Relaxed structures from a DFT study of Pd on Ta's site at the stacking fault on (0001) in TaSi2 (P6222)

They can include metastable forms and reference structures, such as a clean host or a free molecule. Learned potentials proposed many of the starting structures, and made any amorphous part.

A guest at one site (PdSi96Ta47), relaxed in r2SCAN:
144
Lattice="9.5525 0 0 -4.7762 8.2727 0 -1.1941 2.0682 26.3505" pbc="T T T"
Si 1.135 0.655 1.038
Si 5.911 0.656 1.038
Ta -1.194 2.068 1.039
Ta 3.582 2.068 1.037
Si 1.253 3.481 1.038
Si 6.029 3.481 1.038
Si -1.254 4.792 1.038
Si 3.523 4.792 1.038
Ta -3.583 6.205 1.038
Ta 1.194 6.205 1.038
Si -1.135 7.618 1.038
Si 3.641 7.617 1.039
Si -0.001 1.31 3.224
Si 4.775 1.311 3.223
Si 2.388 2.825 3.224
Si 7.164 2.826 3.223
Ta -0.001 4.136 3.223
Ta 4.776 4.136 3.224
Si -2.39 5.447 3.224
Si 2.387 5.447 3.224
Si 0 6.962 3.223
Si 4.776 6.961 3.224
Ta -2.388 8.271 3.225
Ta 2.387 8.273 3.225
Si 3.642 0.655 5.411
Si 8.416 0.655 5.413
Ta 1.193 2.069 5.409
Ta 5.97 2.067 5.408
Si -1.253 3.48 5.411
Si 3.522 3.482 5.409
Si 1.252 4.791 5.41
Si 6.028 4.793 5.411
Ta -1.195 6.205 5.407
Ta 3.581 6.205 5.409
Si -3.642 7.618 5.412
Si 1.133 7.617 5.411
Si 1.135 0.66 7.598
Si 5.912 0.657 7.596
Ta -1.194 2.068 7.6
Ta 3.584 2.069 7.594
Si 1.25 3.475 7.596
Si 6.027 3.478 7.593
Si -1.253 4.795 7.593
Si 3.525 4.797 7.596
Ta 1.19 6.204 7.595
Ta 5.968 6.204 7.6
Si -1.139 7.614 7.597
Si 3.638 7.612 7.598
Si 0.003 1.288 9.788
Si 4.773 1.293 9.775
Si 2.381 2.849 9.773
Si 7.163 2.845 9.777
Ta 0.002 4.148 9.796
Ta 4.774 4.125 9.795
Si -2.388 5.427 9.776
Si 2.393 5.423 9.773
Si -0.001 6.98 9.776
Si 4.773 6.986 9.789
Ta -2.391 8.276 9.806
Ta 2.389 8.269 9.805
Ta 5.958 2.089 11.932
Ta -1.184 6.178 11.932
Ta 1.196 2.064 11.95
Si -1.197 3.353 11.977
Si 3.534 3.374 11.972
Si 1.242 4.895 11.972
Si 5.972 4.916 11.976
Ta 3.579 6.203 11.951
Si -3.585 7.486 11.982
Si 1.184 7.453 11.989
Si -1.184 9.089 11.989
Si 3.585 9.054 11.982
Si 2.379 1.26 14.222
Si 7.152 1.362 14.223
Si -0.099 2.703 14.229
Si 4.83 2.725 14.223
Ta -2.386 4.136 14.198
Si -0.051 5.545 14.222
Si 4.878 5.568 14.227
Si -2.374 6.909 14.223
Si 2.398 7.013 14.222
Ta -4.776 8.272 14.201
Ta 0.001 8.272 14.202
Pd 2.391 4.137 14.266
Si -3.601 7.517 16.449
Si 1.169 7.502 16.447
Si -1.167 9.045 16.447
Si 3.603 9.032 16.448
Ta 1.203 2.066 16.472
Ta 5.967 2.082 16.493
Si -1.212 3.389 16.458
Si 3.548 3.376 16.464
Si 1.23 4.896 16.465
Si 5.991 4.886 16.457
Ta -1.187 6.191 16.492
Ta 3.576 6.207 16.472
Si 7.229 2.72 18.649
Ta 0 4.142 18.644
Ta 4.777 4.131 18.643
Si -2.45 5.554 18.649
Si 0.069 6.858 18.65
Si 4.839 6.851 18.641
Ta -2.392 8.277 18.636
Ta 2.393 8.27 18.635
Si -4.837 9.696 18.641
Si -0.067 9.689 18.65
Si 2.446 2.726 18.652
Si 2.332 5.547 18.651
Si -0.056 2.724 20.828
Si 4.719 2.722 20.83
Ta -2.388 4.137 20.83
Ta 2.388 4.138 20.838
Si 4.833 5.55 20.828
Si 0.059 5.553 20.83
Si -2.444 6.861 20.827
Si 2.334 6.858 20.826
Ta -4.776 8.273 20.824
Ta 0 8.273 20.829
Si -2.332 9.688 20.826
Si 2.444 9.685 20.827
Ta 1.194 2.069 23.015
Ta 5.971 2.068 23.018
Si -1.193 3.379 23.015
Si 3.583 3.377 23.018
Si 1.193 4.897 23.018
Si 5.97 4.895 23.014
Ta -1.194 6.206 23.019
Ta 3.582 6.204 23.016
Si -3.581 7.516 23.013
Si 1.196 7.517 23.016
Si -1.194 9.031 23.016
Si 3.581 9.031 23.013
Si 2.446 2.724 25.202
Si 7.223 2.724 25.203
Ta -0.001 4.137 25.203
Ta 4.776 4.137 25.203
Si -2.447 5.549 25.203
Si 2.33 5.55 25.203
Si 0.059 6.862 25.203
Si 4.835 6.861 25.202
Ta -2.388 8.273 25.203
Ta 2.389 8.274 25.203
Si -4.835 9.686 25.202
Si -0.059 9.685 25.203

A guest at one site (PdSi96Ta47), relaxed in r2SCAN:
144
Lattice="9.5525 0 0 -4.7762 8.2727 0 -1.1941 2.0682 26.3505" pbc="T T T"
Si 1.136 0.655 1.039
Si 5.911 0.656 1.039
Ta 3.583 2.069 1.038
Ta 8.358 2.068 1.038
Si 1.252 3.48 1.04
Si 6.029 3.482 1.038
Si -1.253 4.792 1.04
Si 3.523 4.792 1.039
Ta -3.583 6.205 1.039
Ta 1.193 6.205 1.039
Si -1.136 7.618 1.04
Si 3.641 7.617 1.039
Si -0.001 1.308 3.223
Si 4.775 1.31 3.226
Si 2.389 2.826 3.223
Si 7.165 2.827 3.225
Ta -0.001 4.137 3.23
Ta 4.776 4.136 3.226
Si -2.391 5.447 3.227
Si 2.387 5.448 3.227
Si 0.001 6.963 3.228
Si 4.777 6.961 3.226
Ta -2.388 8.272 3.23
Ta 2.388 8.273 3.226
Si 3.642 0.657 5.414
Si 8.418 0.654 5.412
Ta 1.193 2.068 5.403
Ta 5.97 2.068 5.408
Si -1.255 3.478 5.414
Si 3.521 3.482 5.412
Si 1.25 4.793 5.415
Si 6.025 4.793 5.415
Ta -1.194 6.204 5.414
Ta 3.582 6.204 5.416
Si -3.639 7.616 5.415
Si 1.138 7.615 5.415
Si 1.144 0.659 7.587
Si 5.92 0.652 7.593
Ta 3.58 2.071 7.603
Ta 8.359 2.065 7.603
Si 1.245 3.475 7.588
Si 6.018 3.483 7.593
Si -1.256 4.784 7.599
Si 3.516 4.787 7.598
Ta -3.582 6.208 7.609
Ta 1.192 6.2 7.609
Si -1.135 7.624 7.599
Si 3.647 7.621 7.598
Si 0.036 1.32 9.771
Si 4.787 1.288 9.77
Si 2.352 2.814 9.773
Si 7.15 2.848 9.771
Ta 4.75 4.111 9.804
Ta -0.006 4.152 9.797
Si -2.393 5.431 9.785
Si 2.387 5.412 9.792
Si 0.002 6.975 9.786
Si 4.776 6.996 9.792
Ta -2.383 8.255 9.797
Ta 2.413 8.295 9.804
Pd 1.191 2.067 11.948
Ta 5.969 2.067 11.936
Ta -1.197 6.203 11.945
Ta 3.58 6.203 11.934
Si -1.258 3.394 11.957
Si 3.616 3.377 12.011
Si 5.976 4.912 11.983
Si 1.193 4.997 11.988
Si -3.583 7.409 11.989
Si 1.188 7.495 11.983
Si -1.133 9.015 11.958
Si 3.547 9.029 12.011
Si 2.392 1.353 14.248
Si 7.159 1.359 14.242
Si -0.004 2.782 14.249
Si 4.782 2.776 14.242
Ta -2.366 4.124 14.188
Ta 2.406 4.15 14.199
Si 0.004 5.488 14.219
Si 4.78 5.5 14.226
Si -2.391 6.921 14.219
Si 2.385 6.907 14.227
Ta -0.02 8.284 14.189
Ta 4.759 8.259 14.199
Si -1.213 3.375 16.449
Si 3.555 3.383 16.442
Si 1.22 4.902 16.443
Si 6.001 4.894 16.443
Si -3.606 7.508 16.443
Si 1.165 7.517 16.444
Si -1.174 9.036 16.448
Si 3.611 9.028 16.442
Ta 1.195 2.069 16.472
Ta 5.972 2.069 16.499
Ta -1.193 6.206 16.483
Ta 3.583 6.206 16.493
Si 2.456 2.726 18.64
Si 7.238 2.724 18.646
Ta 0.002 4.137 18.639
Ta 4.778 4.136 18.636
Si 2.319 5.549 18.642
Si -2.454 5.551 18.64
Si 0.068 6.858 18.64
Si 4.847 6.861 18.642
Ta -2.389 8.273 18.638
Ta 2.387 8.274 18.636
Si -4.842 9.684 18.641
Si -0.071 9.686 18.646
Si -0.052 2.722 20.825
Si 4.721 2.725 20.826
Ta -2.387 4.137 20.828
Ta 2.389 4.137 20.829
Si 0.057 5.55 20.825
Si 4.833 5.552 20.825
Si -2.443 6.86 20.825
Si 2.333 6.858 20.825
Ta -4.776 8.273 20.829
Ta 0 8.273 20.828
Si -2.334 9.689 20.825
Si 2.444 9.685 20.826
Ta 1.195 2.068 23.018
Ta 5.971 2.069 23.017
Si -1.193 3.38 23.015
Si 3.582 3.379 23.015
Si 1.194 4.894 23.015
Si 5.971 4.895 23.015
Ta -1.193 6.206 23.017
Ta 3.583 6.205 23.019
Si -3.582 7.517 23.016
Si 1.195 7.515 23.015
Si -1.194 9.031 23.015
Si 3.583 9.031 23.016
Si 2.447 2.724 25.202
Si 7.225 2.725 25.202
Ta 0 4.137 25.203
Ta 4.777 4.136 25.202
Si -2.446 5.549 25.203
Si 2.329 5.548 25.203
Si 0.059 6.861 25.203
Si 4.836 6.862 25.202
Ta -2.387 8.273 25.203
Ta 2.388 8.273 25.202
Si -4.834 9.686 25.203
Si -0.058 9.684 25.202

A guest at one site (PdSi96Ta47), relaxed in r2SCAN:
144
Lattice="9.5525 0 0 -4.7762 8.2727 0 -1.1941 2.0682 26.3505" pbc="T T T"
Si 1.133 0.657 1.037
Si 5.912 0.655 1.038
Ta -1.194 2.069 1.036
Ta 3.581 2.068 1.038
Si 1.252 3.481 1.036
Si 6.031 3.481 1.034
Si -1.253 4.793 1.037
Si 3.521 4.792 1.035
Ta -3.582 6.206 1.037
Ta 1.193 6.204 1.036
Si -1.133 7.616 1.037
Si 3.642 7.618 1.038
Si -0.002 1.31 3.224
Si 4.778 1.307 3.22
Si 2.389 2.821 3.222
Si 7.164 2.829 3.219
Ta 0 4.137 3.226
Ta 4.776 4.136 3.214
Si 2.389 5.444 3.219
Si -2.39 5.451 3.222
Si 0.001 6.963 3.224
Si 4.776 6.966 3.22
Ta -2.388 8.273 3.219
Ta 2.388 8.273 3.222
Si 3.642 0.659 5.404
Si 8.414 0.667 5.412
Ta 1.192 2.071 5.408
Ta 5.969 2.066 5.398
Si -1.263 3.474 5.405
Si 3.525 3.471 5.396
Si 1.262 4.799 5.405
Si 6.027 4.801 5.396
Ta -1.191 6.2 5.408
Ta 3.583 6.207 5.397
Si -3.642 7.612 5.404
Si 1.138 7.606 5.412
Si 1.141 0.665 7.597
Si 5.903 0.669 7.595
Ta 3.569 2.062 7.596
Ta 8.326 2.076 7.613
Si 1.251 3.476 7.589
Si 5.976 3.495 7.573
Si -1.254 4.795 7.589
Si 3.576 4.777 7.573
Ta -3.572 6.209 7.598
Ta 1.226 6.196 7.613
Si -1.142 7.606 7.598
Si 3.648 7.603 7.595
Si 4.778 1.22 9.791
Si -0.003 1.296 9.786
Si 2.352 2.806 9.761
Si 7.191 2.812 9.807
Ta -0.001 4.135 9.797
Pd 4.772 4.13 9.799
Si -2.355 5.463 9.76
Si 2.359 5.456 9.806
Si -0.001 6.973 9.788
Si 4.772 7.051 9.793
Ta -2.388 8.271 9.809
Ta 2.388 8.27 9.786
Ta 1.219 2.101 11.931
Ta 5.967 2.062 11.944
Ta -1.223 6.165 11.932
Ta 3.581 6.207 11.945
Si -1.205 3.344 12.002
Si 3.613 3.382 12.03
Si 1.203 4.925 12.002
Si 5.937 4.884 12.03
Si -3.594 7.457 11.981
Si 1.179 7.488 11.987
Si -1.185 9.085 11.98
Si 3.596 9.054 11.987
Si 2.394 1.355 14.221
Si 7.168 1.375 14.221
Si 0.001 2.77 14.229
Si 4.778 2.79 14.248
Ta -2.386 4.136 14.222
Ta 2.389 4.135 14.223
Si -0.001 5.502 14.228
Si 4.773 5.481 14.248
Si -2.393 6.915 14.222
Si 2.386 6.898 14.222
Ta -0.001 8.278 14.2
Ta 4.779 8.266 14.198
Si -1.215 3.372 16.447
Si 1.218 4.903 16.447
Si -3.607 7.51 16.447
Si 1.17 7.513 16.443
Si -1.169 9.037 16.446
Si 3.609 9.035 16.442
Ta 1.199 2.066 16.487
Ta 5.974 2.069 16.493
Si 3.561 3.368 16.455
Si 5.993 4.907 16.454
Ta -1.196 6.211 16.487
Ta 3.581 6.205 16.494
Si 2.455 2.726 18.646
Si 7.234 2.728 18.645
Ta 0.001 4.137 18.639
Ta 4.777 4.137 18.644
Si -2.453 5.549 18.646
Si 2.32 5.548 18.645
Si 0.069 6.864 18.643
Si 4.846 6.864 18.645
Ta -2.388 8.274 18.641
Ta 2.388 8.274 18.637
Si -4.844 9.683 18.643
Si -0.067 9.684 18.646
Si -0.055 2.722 20.827
Si 4.72 2.722 20.828
Ta -2.388 4.138 20.831
Ta 2.388 4.137 20.83
Si 0.057 5.553 20.826
Si 4.833 5.554 20.828
Si -2.444 6.858 20.827
Si 2.333 6.859 20.827
Ta -4.776 8.274 20.83
Ta 0 8.274 20.831
Si -2.332 9.689 20.827
Si 2.445 9.689 20.827
Ta 1.194 2.07 23.018
Ta 5.971 2.069 23.017
Si -1.193 3.38 23.015
Si 3.583 3.38 23.015
Si 1.194 4.895 23.015
Si 5.97 4.895 23.015
Ta -1.193 6.206 23.017
Ta 3.582 6.207 23.018
Si -3.582 7.516 23.015
Si 1.195 7.516 23.015
Si -1.194 9.032 23.015
Si 3.582 9.032 23.015
Si 2.448 2.725 25.202
Si 7.224 2.725 25.201
Ta 0 4.137 25.201
Ta 4.777 4.137 25.201
Si -2.447 5.55 25.201
Si 2.33 5.549 25.201
Si 0.06 6.861 25.201
Si 4.835 6.861 25.201
Ta -2.387 8.274 25.201
Ta 2.389 8.273 25.201
Si -4.834 9.686 25.202
Si -0.058 9.686 25.201

A guest at one site (PdSi96Ta47), relaxed in r2SCAN:
144
Lattice="9.5525 0 0 -4.7762 8.2727 0 -1.1941 2.0682 26.3505" pbc="T T T"
Si 1.069 0.618 1.039
Si 5.95 0.641 1.015
Ta -1.195 2.068 1.044
Pd 3.576 2.067 1.04
Si 1.213 3.496 1.016
Si 6.094 3.519 1.039
Si -1.243 4.798 1.038
Ta -3.583 6.205 1.034
Ta 1.193 6.205 1.039
Si 3.63 7.611 1.039
Si 3.53 4.831 1.061
Si -1.143 7.577 1.061
Si 0.007 1.32 3.233
Si 7.157 2.817 3.233
Ta 0.021 4.115 3.221
Ta 4.773 4.147 3.229
Si -2.387 5.456 3.229
Si 2.385 5.454 3.24
Si 0.003 6.955 3.24
Si 4.774 6.953 3.228
Ta -2.387 8.26 3.23
Ta 2.366 8.294 3.221
Si 4.742 1.339 3.261
Si 2.421 2.798 3.261
Si 3.63 0.652 5.432
Si 8.406 0.65 5.418
Ta 1.193 2.067 5.426
Ta 5.97 2.069 5.426
Si -1.243 3.485 5.418
Si 3.533 3.485 5.432
Si 1.253 4.779 5.424
Si 6.027 4.783 5.423
Ta -1.194 6.205 5.415
Ta 3.58 6.204 5.414
Si -3.641 7.625 5.423
Si 1.134 7.63 5.423
Si 1.13 0.659 7.608
Si 5.906 0.658 7.609
Ta 3.58 2.068 7.615
Ta 8.357 2.068 7.608
Si 1.255 3.478 7.609
Si 6.032 3.477 7.608
Si -1.254 4.793 7.603
Si 3.525 4.796 7.606
Ta 1.193 6.204 7.601
Ta 5.969 6.204 7.605
Si -1.139 7.613 7.606
Si 3.64 7.614 7.602
Si -0.001 1.286 9.786
Si 4.777 1.285 9.789
Si 2.385 2.851 9.79
Si 7.163 2.85 9.787
Ta -0.001 4.137 9.802
Ta 4.776 4.137 9.8
Si -2.387 5.423 9.784
Si 2.389 5.424 9.786
Si -0.003 6.984 9.787
Si 4.773 6.985 9.785
Ta -2.389 8.273 9.801
Ta 2.388 8.272 9.801
Ta 1.193 2.065 11.938
Ta 5.97 2.067 11.939
Ta -1.195 6.202 11.939
Ta 3.581 6.203 11.938
Si -1.204 3.341 11.99
Si 3.571 3.341 11.991
Si 1.206 4.929 11.991
Si 5.981 4.93 11.99
Si -3.594 7.478 11.989
Si 1.183 7.476 11.99
Si -1.183 9.065 11.991
Si 3.593 9.065 11.99
Si 2.391 1.352 14.224
Si 7.166 1.352 14.223
Si 0 2.782 14.223
Si 4.776 2.782 14.224
Ta -2.387 4.136 14.205
Ta 2.389 4.136 14.206
Si 0.003 5.487 14.222
Si 4.779 5.488 14.222
Si -2.39 6.919 14.223
Si 2.387 6.919 14.223
Ta -4.775 8.271 14.205
Ta 0 8.272 14.206
Si -1.217 3.37 16.441
Si 3.559 3.37 16.44
Si 1.22 4.903 16.44
Si 5.996 4.903 16.441
Si -3.605 7.507 16.441
Si 1.171 7.507 16.441
Si -1.168 9.04 16.441
Si 3.608 9.039 16.44
Ta 1.196 2.069 16.488
Ta 5.972 2.069 16.488
Ta -1.192 6.205 16.488
Ta 3.584 6.206 16.488
Si 2.458 2.726 18.636
Si 7.233 2.725 18.64
Ta 0 4.137 18.635
Ta 4.777 4.137 18.634
Si -2.455 5.549 18.64
Si 2.32 5.548 18.636
Si 0.068 6.863 18.639
Si 4.847 6.863 18.639
Ta -2.387 8.273 18.634
Ta 2.389 8.274 18.634
Si -4.844 9.683 18.639
Si -0.066 9.684 18.639
Si -0.057 2.719 20.817
Si 4.723 2.725 20.819
Ta -2.387 4.137 20.826
Ta 2.389 4.137 20.817
Si 0.055 5.549 20.82
Si 4.834 5.555 20.817
Si -2.445 6.859 20.823
Si 2.331 6.855 20.816
Ta -4.776 8.273 20.823
Ta 0.001 8.273 20.829
Si -2.329 9.691 20.816
Si 2.446 9.688 20.823
Ta 1.193 2.07 23.002
Ta 5.97 2.068 23.014
Si -1.186 3.376 23.006
Si 3.59 3.386 22.996
Si 1.187 4.887 22.997
Si 5.963 4.897 23.006
Ta -1.193 6.205 23.014
Ta 3.584 6.204 23.002
Si -3.574 7.523 23.011
Si 1.205 7.508 23.005
Si -1.204 9.038 23.005
Si 3.574 9.024 23.011
Si 7.215 2.727 25.201
Si 2.439 2.768 25.169
Ta -0.01 4.145 25.198
Ta 4.786 4.129 25.199
Si -2.438 5.548 25.201
Si 2.338 5.505 25.169
Si 0.054 6.867 25.189
Si 4.824 6.859 25.196
Ta 2.396 8.244 25.207
Ta -2.395 8.303 25.207
Si -4.823 9.689 25.196
Si -0.053 9.68 25.189

A guest at one site (PdSi96Ta47), relaxed in r2SCAN:
144
Lattice="9.5525 0 0 -4.7762 8.2727 0 -1.1941 2.0682 26.3505" pbc="T T T"
Si 1.144 0.657 1.04
Ta -1.186 2.077 1.042
Ta 3.572 2.061 1.042
Si 1.243 3.48 1.04
Si 3.534 4.788 1.045
Ta 1.201 6.234 1.034
Ta 5.961 6.176 1.033
Si 3.629 7.622 1.045
Si 5.921 0.701 1.074
Si 6.017 3.437 1.074
Si -1.249 4.797 1.052
Si -1.141 7.612 1.052
Si -0.009 1.309 3.235
Si 4.768 1.318 3.244
Si 2.397 2.829 3.235
Si 7.171 2.819 3.244
Ta -0.002 4.136 3.23
Ta 4.775 4.136 3.243
Si -2.4 5.441 3.235
Si 2.379 5.454 3.23
Si 0.01 6.969 3.235
Si 4.785 6.956 3.23
Ta -2.387 8.273 3.23
Ta 2.389 8.274 3.242
Si 3.638 0.658 5.419
Si 8.418 0.652 5.422
Ta 1.194 2.068 5.413
Ta 5.97 2.068 5.423
Si -1.251 3.479 5.419
Si 3.522 3.485 5.422
Si 1.253 4.792 5.416
Si 6.03 4.789 5.423
Ta -1.194 6.204 5.409
Ta 3.582 6.205 5.416
Si -3.642 7.617 5.416
Si 1.132 7.62 5.423
Si 1.134 0.657 7.601
Si 5.909 0.658 7.606
Ta -1.195 2.068 7.605
Ta 3.58 2.068 7.605
Si 1.251 3.478 7.602
Si 6.029 3.477 7.606
Si -1.253 4.795 7.602
Si 3.521 4.796 7.603
Ta 1.192 6.204 7.606
Ta 5.969 6.205 7.606
Si -1.137 7.613 7.603
Si 3.64 7.613 7.603
Si -0.001 1.287 9.785
Si 4.776 1.287 9.785
Si 7.162 2.849 9.786
Si 2.386 2.85 9.786
Ta -0.001 4.136 9.801
Ta 4.775 4.137 9.8
Si -2.388 5.422 9.785
Si 2.388 5.424 9.785
Si -0.002 6.986 9.786
Si 4.773 6.986 9.786
Ta -2.389 8.273 9.8
Ta 2.387 8.273 9.801
Ta 1.193 2.066 11.936
Ta 5.97 2.065 11.937
Ta -1.195 6.202 11.936
Ta 3.581 6.202 11.937
Si -1.206 3.341 11.989
Si 3.571 3.341 11.989
Si 1.206 4.929 11.99
Si 5.982 4.928 11.989
Si -3.593 7.478 11.989
Si 1.183 7.478 11.989
Si -1.182 9.064 11.989
Si 3.593 9.064 11.99
Si 2.392 1.351 14.221
Si 7.165 1.352 14.222
Si -0.001 2.782 14.221
Si 4.777 2.781 14.221
Ta -2.387 4.136 14.205
Ta 2.39 4.135 14.205
Si 0.002 5.488 14.221
Si 4.779 5.488 14.22
Si -2.39 6.919 14.222
Si 2.387 6.919 14.222
Ta -4.775 8.272 14.205
Ta 0 8.27 14.205
Si -1.217 3.37 16.441
Si 3.557 3.368 16.437
Si 1.22 4.903 16.44
Si 5.998 4.904 16.437
Si -3.605 7.509 16.441
Si 1.169 7.507 16.443
Si -1.167 9.037 16.441
Si 3.609 9.04 16.442
Ta 1.195 2.067 16.486
Ta 5.972 2.068 16.487
Ta -1.191 6.206 16.487
Ta 3.584 6.206 16.487
Si 2.46 2.726 18.633
Si 7.237 2.727 18.633
Ta 0 4.137 18.632
Ta 4.777 4.137 18.623
Si -2.458 5.548 18.632
Si 2.318 5.546 18.633
Si 0.069 6.863 18.639
Si 4.842 6.864 18.636
Ta -2.387 8.273 18.638
Ta 2.39 8.272 18.635
Si -4.843 9.684 18.639
Si -0.063 9.682 18.636
Si -0.046 2.717 20.821
Si 4.731 2.719 20.806
Ta -2.387 4.136 20.812
Ta 2.388 4.138 20.813
Si 0.047 5.557 20.821
Si 4.824 5.555 20.806
Si -2.444 6.846 20.815
Si 2.335 6.849 20.816
Ta -4.776 8.271 20.825
Ta 0 8.275 20.825
Si -2.331 9.7 20.815
Si 2.441 9.697 20.816
Ta 1.216 2.091 23.023
Ta 5.969 2.055 23.014
Si -1.203 3.388 23.009
Si 3.615 3.408 22.979
Si 1.203 4.887 23.009
Si 5.938 4.866 22.979
Ta -1.215 6.184 23.024
Ta 3.584 6.218 23.014
Si -3.58 7.523 23.002
Si 1.191 7.525 23.014
Si -1.196 9.024 23.002
Si 3.586 9.021 23.014
Si 2.41 2.711 25.225
Si 7.287 2.688 25.202
Ta 0 4.138 25.195
Pd 4.773 4.136 25.196
Si -2.41 5.563 25.226
Si 2.266 5.587 25.202
Si 0.049 6.867 25.203
Si 4.828 6.901 25.18
Ta -2.388 8.273 25.203
Ta 2.388 8.274 25.21
Si -0.052 9.646 25.18
Si -4.826 9.68 25.203
